Relaxed structures: amorphous Hf61Ta17Zr17Pb5 oxide

A learned potential made each cell by melting and quenching, and DFT then relaxed it at 0 K.

A cell of the glass, with its volume free (Hf20O67Pb2Ta6Zr5), relaxed in r2SCAN+rVV10:
100
Lattice="10.9573 0 0 0 10.9573 0 0 0 10.9573" pbc="T T T"
O 6.631 6.219 0.131
O 1.96 2.336 0.171
O 3.383 8.532 0.217
O 6.77 0.103 0.432
Hf 3.305 3.896 0.478
O 1.599 6.715 0.546
O 10.69 0.324 0.563
O 9.821 6.644 0.596
Ta 4.953 9.654 0.646
Hf 0.239 2.075 1.234
O 4.084 5.601 1.217
Hf 0.072 8.068 1.196
Hf 8.632 10.951 1.324
O 0.432 4.336 1.592
O 6.57 4.148 1.831
Hf 3.143 7.233 1.849
O 9.149 1.876 1.919
O 5.07 7.966 1.987
O 9.583 9.26 1.993
Zr 6.149 6.255 2.129
O 3.511 3.073 2.334
O 4.694 10.47 2.311
O 1.604 8.621 2.631
O 0.808 1.388 3.006
O 6.528 1.819 3.101
O 7.614 10.249 3.092
O 2.106 6.104 3.21
O 10.626 7.043 3.156
Ta 0.254 5.147 3.331
O 7.595 7.025 3.295
Hf 5.216 3.37 3.402
Hf 8.273 2.866 3.46
O 9.511 4.457 3.656
O 5.009 5.481 3.741
Hf 8.662 8.592 3.75
Hf 5.765 10.928 3.839
Zr 2.324 2.174 3.924
O 4.224 1.309 4.223
O 1.363 3.942 4.309
Ta 1.148 7.997 4.415
O 6.838 3.765 4.769
O 3.865 3.502 5.009
O 3.05 7.537 4.962
O 10.272 8.684 5.038
O 8.734 1.893 5.053
O 5.103 9.463 5.082
Zr 3.037 5.394 5.172
O 0.86 6.189 5.316
O 1.674 9.528 5.488
O 7.732 8.965 5.618
O 2.069 1.573 5.813
Pb 6.602 5.991 5.753
Pb 0.037 0.322 5.943
O 6.146 0.86 5.873
Hf 4.126 1.789 6.286
Hf 7.297 2.536 6.396
O 4.527 5.663 6.595
Hf 3.323 8.791 6.565
Hf 6.12 9.933 6.814
O 3.919 10.786 6.893
O 2.25 4.662 7.003
O 9.953 6.645 6.953
Hf 9.019 8.426 7.114
O 5.437 3.088 7.17
O 8.434 3.905 7.34
Ta 0.641 5.863 7.367
O 1.995 7.313 7.444
O 5.132 8.346 7.539
O 10.46 9.664 7.793
O 8.083 1.473 7.97
O 7.746 9.95 8.042
O 7.639 7.335 8.07
O 3.249 2.271 8.228
O 10.549 1.65 8.349
O 10.919 4.208 8.303
Hf 4.165 4.517 8.301
O 5.615 0.234 8.62
O 2.831 9.308 8.606
Ta 9.172 3.003 8.812
O 6.124 5.057 8.828
Hf 3.493 0.216 8.928
Hf 1.35 2.667 9.09
O 3.953 6.445 9.237
O 0.528 6.514 9.211
Zr 6.023 7.145 9.181
O 1.571 0.611 9.27
Ta 7.307 0.347 9.443
Hf 10.846 10.539 9.543
Hf 2.287 7.606 9.585
O 2.314 4.412 9.713
O 8.759 4.621 10.004
O 7.701 2.316 10.114
O 8.878 10.461 10.228
O 4.849 3.496 10.33
O 6.111 8.826 10.324
O 10.584 3.032 10.423
O 0.634 8.916 10.407
Hf 6.785 4.249 10.598
Zr 10.708 5.216 10.591
O 4.061 0.104 10.777

A cell of the glass, with its volume free (Hf20O68PbTa6Zr6), relaxed in r2SCAN+rVV10:
101
Lattice="10.9131 0 0 0 10.9131 0 0 0 10.9131" pbc="T T T"
Hf 8.563 0.415 0.087
O 1.994 7.994 0.056
O 0.603 5.387 0.232
O 6.075 4.81 0.328
O 1.824 0.749 0.561
O 6.728 10.353 0.746
O 10.254 1.429 0.816
O 3.973 6.279 0.779
O 7.811 2.283 0.86
Hf 9.884 6.499 0.967
O 6.655 7.68 1.18
O 3.629 3.355 1.424
Ta 2.51 7.227 1.723
O 4.25 1.033 1.964
Hf 4.854 4.818 2.043
Hf 6.316 1.107 2.061
O 9.165 8.074 2.096
O 8.508 10.734 2.118
O 0.683 6.983 2.305
Ta 7.44 8.999 2.273
O 1.373 2.744 2.383
Hf 0.428 0.933 2.543
O 6.226 3.245 2.548
O 8.944 5.277 2.514
O 3.316 8.681 2.53
O 0.428 9.885 2.458
Hf 8.349 3.348 2.663
O 5.96 10.239 3.033
O 3.096 5.881 3.064
O 9.748 2.082 3.343
Ta 2.98 2.423 3.255
Hf 4.002 10.342 3.429
O 2.304 0.567 3.48
O 5.821 5.822 3.57
Zr 10.82 8.441 3.666
O 7.43 1.649 3.799
O 4.226 3.836 3.894
O 7.255 8.235 4
Zr 7.82 6.175 4.21
O 4.58 1.448 4.481
O 7.831 4.113 4.574
O 9.517 9.775 4.562
Ta 9.028 0.769 4.795
O 9.5 7.165 4.785
O 2.003 2.804 4.885
Zr 6.02 3.096 4.872
Hf 4.059 5.745 4.863
O 0.081 0.838 5.017
O 1.457 8.237 4.957
Pb 0.699 4.69 5.269
O 4.238 9.927 5.333
O 7.515 10.681 5.518
O 4.324 7.448 5.792
Hf 8.348 8.659 5.952
O 7.217 6.705 6.144
O 5.208 4.592 6.18
O 2.665 5.193 6.182
Zr 2.732 8.842 6.337
Hf 4.42 0.818 6.48
Hf 1.314 1.574 6.46
O 8.835 1.787 6.451
O 6.192 1.962 6.495
O 2.5 10.852 6.668
O 0.188 3.193 6.955
O 3.275 2.375 7.147
O 6.755 9.089 7.178
Hf 5.715 7.413 7.338
O 9.3 10.15 7.276
Hf 7.488 0.327 7.498
O 9.381 7.647 7.525
Hf 3.891 4.322 7.783
Hf 9.277 3.146 7.967
O 3.97 8.567 7.996
O 5.495 0.213 8.073
O 1.331 8.826 8.142
O 0.718 0.858 8.345
O 10.298 5.073 8.385
O 7.708 4.354 8.517
Hf 10.309 9.07 8.624
O 4.875 5.979 8.65
O 2.297 5.124 8.76
Hf 8.697 6.283 8.932
O 8.042 1.843 9.071
O 6.963 7.274 9.108
O 4.755 3.239 9.358
O 7.634 10.324 9.401
O 10.384 2.903 9.649
Ta 0.805 4.458 9.578
Zr 2.841 9.091 9.57
O 3.623 0.021 9.889
Hf 5.651 10.365 9.939
O 1.905 2.816 9.997
Hf 6.679 3.266 10.029
O 9.846 7.643 10.1
O 10.24 10.522 10.108
Ta 0.538 1.278 10.178
O 4.748 8.608 10.386
Hf 5.637 6.746 10.53
O 5.686 1.475 10.793
O 8.669 5.435 10.76
Zr 3.608 1.914 10.87

A cell of the glass, with its volume free (Hf20O67Pb2Ta6Zr5), relaxed in r2SCAN+rVV10:
100
Lattice="10.8628 0 0 0 10.8628 0 0 0 10.8628" pbc="T T T"
Hf 0.454 7.237 0.198
O 7.388 5.915 0.343
O 9.282 7.566 0.494
O 9.441 10.519 0.451
Ta 2.575 1.659 0.632
O 1.492 3.373 0.761
Hf 5.069 9.313 0.845
O 6.15 0.206 0.943
O 1.262 8.81 0.964
O 3.586 5.202 1.106
O 6.777 8.465 1.105
O 3.394 10.826 1.223
O 0.982 0.785 1.308
O 9.3 2.283 1.63
O 0.998 6.039 1.738
O 6.251 3.635 1.814
Ta 10.018 0.463 2.029
Hf 7.083 1.719 1.966
Ta 2.096 4.603 2.137
Hf 7.934 7.15 2.072
O 3.848 8.441 2.208
O 3.208 2.598 2.318
Hf 2.176 9.649 2.429
O 8.204 0.207 2.848
O 8.434 5.094 2.812
O 6.065 6.376 3.073
O 0.1 9.959 3.142
Hf 9.617 3.506 3.291
O 5.575 1.023 3.388
O 0.731 4.079 3.523
O 9.496 7.34 3.564
O 7.494 8.608 3.618
O 7.752 2.729 3.741
Hf 6.658 4.484 3.683
O 3.136 5.601 3.718
O 10.561 1.598 3.834
Hf 4.436 7.355 3.801
O 2.601 0.272 3.895
Ta 3.809 1.781 3.986
O 2.537 8.489 4.327
O 5.025 9.291 4.418
Hf 6.802 10.357 4.374
O 4.914 3.413 4.505
Pb 0.849 6.849 4.704
O 2.503 2.84 5.04
Zr 10.854 10.753 5.034
Ta 8.668 8.087 5.127
O 9.653 4.043 5.318
O 8.855 10.361 5.278
Hf 3.55 4.718 5.564
Hf 3.456 9.97 5.613
O 4.289 0.996 5.744
O 4.774 6.418 5.655
Zr 0.538 3.167 5.824
O 6.817 4.225 5.761
O 7.963 6.484 5.822
O 10.437 8.587 5.825
O 6.801 0.724 5.987
O 7.071 8.842 6.121
O 1.698 4.929 6.293
O 1.539 10.286 6.289
O 10.397 1.402 6.415
Hf 5.91 2.48 6.397
Hf 8.457 4.566 7.004
Zr 8.541 0.669 7.093
O 4.237 3.612 7.111
O 4.392 9.083 7.088
O 1.501 7.322 7.187
Zr 6.212 7.253 7.174
O 7.835 2.574 7.374
O 0.027 3.698 7.729
O 9.772 6.022 7.686
Hf 0.605 9.018 7.731
O 7.117 5.709 8.113
O 9.827 10.224 8.1
Hf 0.896 5.646 8.186
O 5.259 1.797 8.27
O 4.593 6.851 8.392
O 7.61 0.039 8.908
O 7.633 8.034 8.92
Hf 3.645 8.691 8.894
O 1.985 9.693 8.919
Ta 3.785 2.975 8.962
O 2.578 4.494 8.984
O 10.401 8.065 9.271
O 2.293 1.861 9.541
O 8.426 4.23 9.457
Hf 8.704 6.326 9.524
O 5.061 4.323 9.684
O 1.98 6.88 9.681
Hf 8.853 9.413 9.709
O 4.885 10.045 9.744
Hf 6.052 0.829 9.877
Pb 10.364 3.024 9.919
O 10.666 5.451 10.045
Zr 3.764 5.94 10.111
O 4.404 2.111 10.695
Hf 6.768 4.129 10.712
O 4.198 7.81 10.676
O 7.292 2.19 10.779

A cell of the glass, with its volume free (Hf21O66Pb2Ta4Zr6), relaxed in r2SCAN+rVV10:
99
Lattice="10.834 0 0 0 10.834 0 0 0 10.834" pbc="T T T"
O 10.832 10.487 0.191
O 0.045 7.881 0.268
O 7.577 9.898 0.373
Hf 4.659 5.948 0.506
Ta 10.598 1.488 0.947
O 1.697 1.908 0.937
O 10.433 3.445 0.89
Hf 1.774 3.931 1.005
O 2.572 9.788 1.056
O 2.598 6.442 1.172
Hf 10.071 6.242 1.378
Zr 6.774 8.312 1.426
Ta 6.72 0.642 1.495
O 5.43 9.978 1.543
O 8.783 1.28 1.582
O 5.645 4.459 1.584
O 4.686 1.436 1.747
Hf 0.829 9.192 1.687
O 8.523 7.466 2.039
O 5 7.181 2.063
O 0.709 5.035 2.384
O 3.148 3.935 2.521
O 0.311 0.047 2.6
Ta 4.911 3.144 2.635
Zr 3.701 10.47 2.612
O 6.794 2.227 2.753
O 0.386 7.523 2.812
O 9.099 5.245 2.945
O 7.511 10.565 3.084
Hf 2.048 6.422 3.179
O 10.623 2.348 3.296
O 2.868 8.4 3.291
O 6.648 8.207 3.506
O 2.701 1.091 3.679
Hf 8.536 1.512 3.792
Hf 8.024 6.666 3.986
Zr 10.402 4.281 4.083
Hf 4.699 7.76 4.056
O 4.87 9.946 4.166
Ta 0.879 0.849 4.38
O 4.977 3.214 4.534
O 6.227 5.915 4.497
O 3.552 6.188 4.695
O 1.152 5.298 4.813
O 8.829 3.226 4.937
O 9.861 0.414 4.994
Hf 6.806 9.654 4.996
O 8.458 8.265 5.15
O 1.436 10.108 5.228
O 7.4 0.736 5.361
O 9.029 5.708 5.566
O 1.166 2.076 5.849
Hf 5.248 4.784 5.808
O 5.475 8.28 5.898
Pb 3.68 1.736 6.027
O 3.339 3.929 6.502
Zr 2.195 6.056 6.461
O 0.582 7.271 6.499
Zr 8.815 0.255 6.868
O 6.678 3.899 6.928
Hf 8.764 4.067 6.886
O 3.036 8.023 6.92
Hf 1.323 9.095 6.957
Zr 8.785 7.612 7.092
O 7.488 9.472 7.101
O 9.432 2.101 7.188
O 4.411 5.836 7.339
O 10.103 9.298 7.326
O 6.78 6.94 7.783
Hf 4.911 7.831 7.815
O 6.979 0.989 7.921
Hf 0.585 2.072 7.892
O 10.698 4.031 7.859
O 1.375 0.162 8.03
O 9.036 5.829 8.135
O 4.549 2.395 8.441
O 2.038 5.617 8.429
Hf 3.658 4.236 8.64
Hf 6.453 2.586 8.905
O 2.1 2.824 8.934
O 5.276 9.451 8.918
O 9.058 0.006 8.967
O 1.234 8.491 8.994
O 8.137 3.738 9.056
O 8.531 8.226 9.237
Hf 7.108 10.186 9.187
Hf 7.373 5.841 9.391
O 5.654 4.653 9.538
Hf 10.209 9.283 9.505
O 3.901 7.045 9.709
Pb 2.981 0.739 9.829
O 10.482 2.022 9.817
Hf 10.021 4.116 9.785
Hf 1.899 6.885 9.995
O 6.541 1.303 10.485
O 0.631 5.365 10.61
O 3.325 4.425 10.652
O 8.832 5.522 10.814
O 6.405 6.967 10.778

A cell of the glass, with its volume free (Hf20O68PbTa6Zr6), relaxed in r2SCAN+rVV10:
101
Lattice="10.8964 0 0 0 10.8964 0 0 0 10.8964" pbc="T T T"
O 3.713 9.775 0.218
O 0.453 8.534 0.256
O 8.935 10.038 0.31
O 10.254 5.459 0.353
O 4.561 1.438 0.511
O 6.442 9.146 0.625
Ta 0.947 6.655 0.714
Ta 0.017 10.283 0.705
O 2.907 6.609 0.846
O 1.706 0.125 1.15
Ta 10.761 3.513 1.062
Zr 8.216 5.508 1.124
O 10.17 1.41 1.216
O 3.727 3.897 1.308
O 7.42 1.581 1.379
Ta 3.57 0.334 1.582
O 1.242 4.805 1.668
Hf 4.684 5.625 1.809
O 9.033 3.823 2.01
O 6.46 4.62 2.082
O 0.424 7.248 2.404
Ta 6.017 9.002 2.391
O 8.393 6.808 2.546
O 10.495 10.127 2.562
O 3.022 1.712 2.818
O 0.539 2.791 2.778
O 5.343 7.317 2.82
Hf 7.182 2.823 2.92
O 4.636 10.249 2.864
Hf 2.405 3.649 2.979
Hf 10.346 1.116 3.26
O 7.506 9.562 3.279
O 3.491 5.425 3.489
O 5.631 1.927 3.684
Hf 9.873 6.92 3.822
O 8.518 1.308 4.036
Pb 1.57 9.395 4.501
O 0.764 0.63 4.619
O 0.306 5.651 4.622
O 7.688 3.716 4.717
O 9.415 8.519 4.932
O 2.183 3.505 4.979
Hf 4.965 0.767 5.1
Hf 7.856 9.955 5.236
O 3.108 0.02 5.306
Hf 3.887 6.202 5.305
O 5.696 9.756 5.303
O 8.616 6.181 5.393
O 10.491 2.936 5.635
O 4.966 4.535 5.832
O 5.7 6.9 5.848
Hf 2.015 1.659 5.875
Zr 8.724 2.135 6.018
Hf 7.008 5.099 6.002
O 3.18 8.02 6.02
O 9.297 0.027 6.269
O 6.789 0.917 6.276
Zr 0.65 4.614 6.297
O 4.132 2.05 6.432
O 0.287 8.875 6.627
O 7.478 8.647 6.663
O 2.615 5.618 6.804
Hf 9.267 7.525 6.832
Zr 5.347 8.614 6.986
O 7.403 3.416 7.173
O 0.066 6.473 7.202
O 0.946 0.87 7.371
O 1.927 3.132 7.481
Hf 3.867 3.904 7.469
Hf 1.688 7.688 7.62
O 8.026 5.863 7.81
Hf 10.512 10.381 7.867
O 9.423 1.859 8.02
O 4.836 10.524 8.016
O 10.572 4.107 8.146
Zr 6.152 1.312 8.224
O 5.053 5.614 8.284
O 3.692 8.075 8.538
O 9.24 8.811 8.621
O 1.483 9.46 8.66
Hf 8.649 3.821 8.754
O 6.38 8.221 8.844
Hf 0.508 2.294 8.86
O 4.777 2.695 8.868
Hf 6.633 6.247 9.307
Hf 3.233 10.194 9.272
O 7.261 10.797 9.348
O 3.102 4.514 9.406
O 2.569 1.183 9.455
O 7.309 2.354 9.493
O 1.546 6.774 9.562
O 10.653 0.377 9.785
Hf 3.551 6.41 9.752
Ta 7.802 9.021 10.006
O 7.562 4.728 10.218
O 9.715 2.959 10.311
Hf 3.4 2.807 10.431
O 8.025 7.213 10.643
Zr 8.462 1.22 10.705
O 1.298 2.944 10.707
O 5.293 6.292 10.886

A cell of the glass, with its volume free (Hf20O67Pb2Ta6Zr5), relaxed in r2SCAN+rVV10:
100
Lattice="10.7976 0 0 0 10.7976 0 0 0 10.7976" pbc="T T T"
O 0.785 2.182 0.097
Ta 4.778 4.323 0.139
O 0.817 7.811 0.161
O 3.663 8.698 0.305
Ta 7.974 4.21 0.358
O 9.93 4.202 0.516
O 3.587 3.048 0.735
O 8.598 2.083 0.806
Zr 9.801 7.217 0.824
O 1.663 10.364 0.776
O 6.734 10.415 0.85
O 4.199 0.31 1.117
O 6.396 3.4 1.085
Zr 2.369 1.488 1.217
Hf 4.992 7.152 1.181
Hf 5.969 1.409 1.476
Ta 10.426 2.65 1.653
O 8.404 5.741 1.727
O 8.728 8.556 1.726
Hf 8.639 10.62 1.67
O 4.885 5.219 2.006
O 10.46 0.765 2.155
Hf 3.034 9.475 2.161
O 0.154 6.127 2.287
O 6.18 7.932 2.51
O 1.284 2.908 2.572
O 3.397 7.445 2.574
O 7.432 1.158 2.923
O 4.767 2.126 2.928
O 2.319 0.418 3.106
O 1.266 8.804 3.085
O 9.308 3.237 3.163
O 4.602 10.007 3.386
Hf 9.387 5.327 3.508
Zr 1.67 6.635 3.571
O 9.338 9.916 3.631
Hf 4.479 4.033 3.727
O 2.623 4.89 3.72
Hf 7.834 8.222 3.715
Ta 0.399 10.396 3.796
O 6.457 3.944 4.118
O 9.356 7.129 4.285
Ta 4.291 0.813 4.43
O 0.43 1.394 4.642
Hf 7.65 2.387 4.62
O 3.256 2.474 4.738
O 0.299 5.12 4.747
O 6.813 6.701 4.73
Hf 1.376 3.278 4.782
Pb 4.897 8.104 4.882
O 6.954 9.345 5.119
O 5.961 1.127 5.269
O 8.599 4.472 5.268
O 2.251 7.471 5.348
O 4.626 4.795 5.643
O 0.573 9.865 5.584
O 3.605 10.467 5.744
O 8.596 1.048 5.775
Hf 6.703 5.168 5.983
O 10.667 3.043 6.358
Hf 10.495 0.755 6.511
O 2.157 3.971 6.584
O 6.899 3.221 6.695
Hf 9.997 5.026 6.677
O 10.776 6.925 6.839
Hf 7.328 10.363 6.797
Ta 1.79 7.735 7.136
O 1.692 1.173 7.192
O 9.32 9.924 7.192
O 8.295 6.055 7.381
O 4.263 2.284 7.489
Hf 3.48 0.394 7.601
Hf 3.849 4.588 7.564
O 5.564 6.022 7.61
Zr 9.44 8.052 7.943
O 7.372 8.551 7.873
O 2.594 6.3 7.96
O 2.931 9.038 7.967
Hf 1.143 2.976 8.111
O 5.495 10.643 8.06
O 7.697 0.969 8.289
Hf 6.119 2.285 8.304
O 10.45 1.545 8.443
O 10.763 4.584 8.504
O 0.548 8.682 8.51
Zr 6.79 6.9 8.937
O 2.647 3.813 9.126
O 5.252 3.959 9.11
O 7.93 3.386 9.462
O 3.227 0.113 9.593
Hf 8.985 1.393 9.673
O 8.908 7.176 9.762
Hf 1.945 9.221 9.982
O 5.792 1.441 10.196
O 5.86 8.173 10.2
Hf 5.181 10.199 10.189
Pb 1.442 5.319 10.334
O 6.623 5.591 10.634
O 3.889 5.924 10.559
O 9.329 10.498 10.579
